Relaxed point defects in ThS4Sn2 (P2/c)

Each is one defect in a periodic cell, named by the atoms that it adds and removes. Nearby atoms may have rearranged, and its site needn't be the most stable one. Unless it was free, the lattice is the bulk crystal's, which may come from another functional.

One S vacancy (S47Sn24Th12), relaxed in HSE06+D3(BJ):
83
Lattice="0 -13.4241 0 -10.1546 6.712 6.8001 -4.4029 -6.712 -12.4435" pbc="T T T"
Th -4.872 -11.948 -10.86
Th -4.963 -18.697 -10.758
S -6.76 -16.513 -10.036
S -6.622 -9.762 -10.048
S -7 -13.224 -9.584
S -7.036 -6.582 -9.514
S -3.788 -13.815 -9.1
Sn -8.501 -11.337 -9.048
S -3.731 -7.02 -8.969
Sn -8.563 -4.685 -8.987
S -4.058 -17.166 -8.512
S -3.971 -10.48 -8.432
Th -5.842 -14.971 -7.684
Th -5.778 -8.298 -7.607
S -7.66 -10.391 -6.834
S -7.63 -3.714 -6.827
S -7.923 -13.678 -6.352
S -7.797 -6.985 -6.261
Sn -3.087 -4.67 -6.334
Sn -3.083 -11.391 -6.213
Sn -11.4 -4.688 -5.932
S -4.718 -13.192 -5.82
Sn -9.456 -8.763 -5.774
Sn -9.455 -2.104 -5.806
S -4.607 -6.518 -5.743
Sn -11.638 -11.045 -5.56
S -13.035 -13.071 -5.398
S -12.912 -6.59 -5.333
S -4.902 -3.051 -5.283
S -4.922 -9.795 -5.205
S -13.198 -3.058 -4.893
Th -6.813 -11.909 -4.466
Th -6.692 -5.196 -4.426
S -8.604 -9.765 -3.607
S -8.556 -3.069 -3.631
S -8.917 -13.226 -3.18
S -8.806 -6.498 -3.155
Sn -12.474 -9.041 -3.096
Sn -4.102 -2.019 -3.088
Sn -4.066 -8.812 -3.005
Sn -2.174 -4.506 -3.031
Sn -12.332 -2.167 -2.673
S -5.662 -13.613 -2.567
Sn -2.094 -11.397 -2.612
Sn -10.374 -4.685 -2.596
Sn -10.415 -11.363 -2.531
S -5.545 -6.894 -2.489
S -5.944 -10.364 -2.042
S -5.904 -3.618 -2.012
Th -7.681 -8.169 -1.22
Th -7.758 -1.481 -1.242
S -1.347 -3.572 -0.815
S -0.935 -10.231 -0.616
S -9.461 -10.316 -0.43
S -1.65 -6.814 -0.42
S -9.543 -3.631 -0.419
S -1.702 -0.097 -0.396
Sn -5.005 -11.346 0.098
S -9.796 -6.881 0.079
S -9.835 -0.177 0.077
Sn -3.027 -8.792 0.155
Sn -5.069 -4.56 0.203
Sn -3.177 -2.001 0.259
Sn -11.405 -8.738 0.383
Sn -11.391 -2.04 0.582
S -6.634 0.301 0.601
S -6.623 -6.401 0.681
S -6.754 -9.689 1.176
S -6.905 -2.961 1.239
Th -8.672 1.641 1.935
Th -8.711 -5.114 2.006
S -10.546 3.778 2.695
S -10.593 -3.01 2.809
S -10.812 -6.445 3.236
S -10.794 0.341 3.181
Sn -6.031 -8.741 3.434
Sn -6.033 -2.052 3.469
S -7.573 -6.863 3.883
S -7.485 -0.069 3.856
S -7.924 3.106 4.378
S -7.909 -3.54 4.523
Th -9.667 -1.318 5.013
Th -9.692 5.272 5.141
